Relaxed point defects in HgZnO2 (R-3m)

Each is one defect in a periodic cell, named by the atoms that it adds and removes. Nearby atoms may have rearranged, and its site needn't be the most stable one. Unless it was free, the lattice is the bulk crystal's, which may come from another functional.

One O vacancy (Hg16O31Zn16, charge +1, atomic moments summing to 0.8 μB), loosely relaxed in r2SCAN+rVV10:
63
Lattice="6.3652 -3.6749 -6.0378 0 7.3499 -6.0378 6.3652 3.6749 6.0378" pbc="T T T"
Hg 6.369 3.672 -11.801
O 6.362 1.923 -8.138
O 4.846 4.554 -8.135
O 7.883 4.554 -8.136
Hg 4.794 -0.923 -6.054
Hg 7.938 -0.921 -6.055
Hg 6.365 1.866 -6.118
Hg 1.597 4.612 -6.057
Hg 4.794 4.585 -6.115
Hg 7.936 4.584 -6.116
Hg 11.134 4.612 -6.055
O 4.812 -0.936 -4.055
O 7.925 -0.932 -4.053
O 6.366 1.832 -4.115
O 1.584 4.636 -4.055
O 4.762 4.607 -4.113
O 7.968 4.606 -4.113
O 11.142 4.631 -4.054
O 3.143 7.341 -4.064
O 9.592 7.338 -4.063
O 3.17 1.837 -4.033
O 9.565 1.834 -4.036
O 6.367 7.368 -4.025
Zn 6.365 3.679 -3.07
Zn 4.769 0.942 -3.038
Zn 7.962 0.943 -3.038
Zn 3.195 3.665 -3.035
Zn 9.535 3.664 -3.037
Zn 1.705 6.37 -2.956
Zn 4.79 6.43 -3.035
Zn 7.938 6.429 -3.033
Zn 11.019 6.366 -2.954
Zn 6.367 -1.69 -2.944
O 3.2 -0.016 -2.021
O 9.53 -0.015 -2.02
O 6.365 0.072 -1.972
O 1.586 2.78 -2.01
O 4.784 2.767 -2.025
O 7.945 2.767 -2.026
O 11.143 2.778 -2.012
O 3.231 5.485 -1.982
O 6.362 5.496 -2.022
O 9.493 5.482 -1.98
O 4.748 8.263 -2.011
O 7.983 8.263 -2.013
Hg 3.17 -0.01 -0.027
Hg 6.367 0.036 0.024
Hg 9.563 -0.012 -0.027
Hg 4.781 2.764 -0.025
Hg 7.953 2.763 -0.027
Hg 3.207 5.501 0.014
Hg 6.365 5.507 -0.023
Hg 9.523 5.5 0.017
O 4.774 2.756 1.979
O 7.961 2.755 1.977
O 6.367 5.52 1.982
Zn 3.183 1.839 2.978
Zn 9.552 1.838 2.977
Zn 6.367 1.867 3.044
Zn 4.8 4.58 3.04
Zn 7.933 4.58 3.04
Zn 6.366 7.352 2.984
O 6.363 3.678 4.076

One O vacancy (Hg32O63Zn32), relaxed in r2SCAN+rVV10:
127
Lattice="-12.7303 0 0 -6.3652 -11.0248 0 -6.3652 -3.6749 12.0756" pbc="T T T"
Hg -7.933 -8.28 0.009
Hg -4.797 -8.277 0.004
Hg -11.141 -2.718 0.011
Hg -1.594 -2.721 0.005
Hg -9.573 -0.006 0.002
Hg -3.16 -0.009 0.001
Hg -19.1 -11.018 0.577
O -15.934 -11.031 2.007
O -12.731 -11.015 1.988
O -9.533 -11.033 2.006
O -17.526 -8.269 2.009
O -14.326 -8.265 1.972
O -11.129 -8.267 1.973
O -7.936 -8.269 2.013
O -15.909 -5.506 1.987
O -12.727 -5.495 1.972
O -9.55 -5.505 1.984
O -6.365 -5.51 1.996
O -14.328 -2.727 2.01
O -11.137 -2.724 2.015
O -7.962 -2.746 1.995
O -4.773 -2.749 1.997
Zn -14.31 -11.94 3.02
Zn -15.909 -9.181 3.001
Zn -12.728 -9.182 3.006
Zn -9.547 -9.184 3.004
Zn -14.318 -6.426 3.006
Zn -11.139 -6.428 3.006
Zn -7.961 -6.413 3.023
Zn -4.767 -6.413 3.021
Zn -12.73 -3.669 3.005
Zn -9.541 -3.679 3.023
Zn -6.369 -3.672 3.028
Zn -3.195 -3.682 3.024
Zn -4.793 -0.921 3.024
Zn -6.368 -9.062 3.083
Zn -11.038 -0.97 3.083
Zn -1.697 -0.969 3.079
O -17.573 -10.137 3.961
O -14.335 -10.099 4.035
O -11.129 -10.101 4.036
O -7.892 -10.141 3.962
O -15.917 -7.358 4.035
O -9.547 -7.359 4.035
O -12.731 -7.347 4.023
O -14.315 -4.581 4.037
O -11.151 -4.582 4.036
O -6.372 -1.833 4.05
O -12.736 -1.75 3.961
O -6.366 -7.302 4.098
O -7.965 -4.591 4.051
O -4.777 -4.591 4.052
O -9.516 -1.851 4.098
O -3.221 -1.853 4.095
Hg -19.096 -12.837 5.978
Hg -17.518 -10.107 5.978
Hg -14.326 -10.098 6.034
Hg -11.136 -10.098 6.034
Hg -7.942 -10.108 5.979
Hg -15.913 -7.348 6.033
Hg -12.731 -7.345 6.023
Hg -9.549 -7.348 6.033
Hg -14.318 -4.585 6.035
Hg -11.144 -4.585 6.034
Hg -15.889 -12.869 6.097
Hg -12.731 -12.857 6.055
Hg -9.571 -12.869 6.094
Hg -6.365 -7.315 6.096
Hg -17.505 -4.587 6.056
Hg -7.957 -4.587 6.056
O -19.091 -12.862 7.977
O -12.725 -12.852 8.048
O -20.69 -10.094 7.977
O -17.492 -10.095 7.976
O -14.318 -10.096 8.026
O -11.138 -10.094 8.026
O -15.909 -7.343 8.026
O -12.729 -7.343 8.017
O -9.549 -7.343 8.025
O -17.496 -4.587 8.048
O -14.316 -4.589 8.027
O -11.14 -4.589 8.026
O -7.954 -4.587 8.048
O -22.302 -12.869 8.078
O -15.876 -12.873 8.082
O -19.092 -7.309 8.08
Zn -20.69 -13.778 9.05
Zn -19.088 -11.017 9.016
Zn -15.905 -11.026 9.051
Zn -12.729 -11.024 9.055
Zn -9.55 -11.024 9.051
Zn -17.504 -8.257 9.05
Zn -14.321 -8.266 9.051
Zn -11.138 -8.265 9.052
Zn -7.953 -8.257 9.05
Zn -15.914 -5.509 9.056
Zn -12.729 -5.508 9.051
Zn -9.543 -5.507 9.054
Zn -11.13 -2.754 9.05
Zn -6.359 -5.422 9.176
Zn -7.875 -2.794 9.176
Zn -4.839 -2.792 9.174
O -20.671 -11.93 10.053
O -17.517 -11.932 10.054
O -14.323 -11.919 10.095
O -11.135 -11.917 10.09
O -19.095 -9.198 10.054
O -15.924 -9.191 10.066
O -12.732 -9.178 10.077
O -9.538 -9.189 10.069
O -17.485 -6.44 10.097
O -14.316 -6.432 10.076
O -11.146 -6.431 10.078
O -7.975 -6.439 10.091
O -15.89 -3.681 10.09
O -12.73 -3.659 10.069
O -9.567 -3.681 10.089
O -6.359 -3.67 10.239
Hg -20.686 -11.937 12.048
Hg -17.503 -11.939 12.049
Hg -19.095 -9.178 12.049
Hg -19.096 -14.69 12.064
Hg -15.918 -9.184 12.061
Hg -12.732 -9.182 12.072
Hg -9.544 -9.183 12.064
Hg -14.323 -6.426 12.072
Hg -11.141 -6.426 12.073
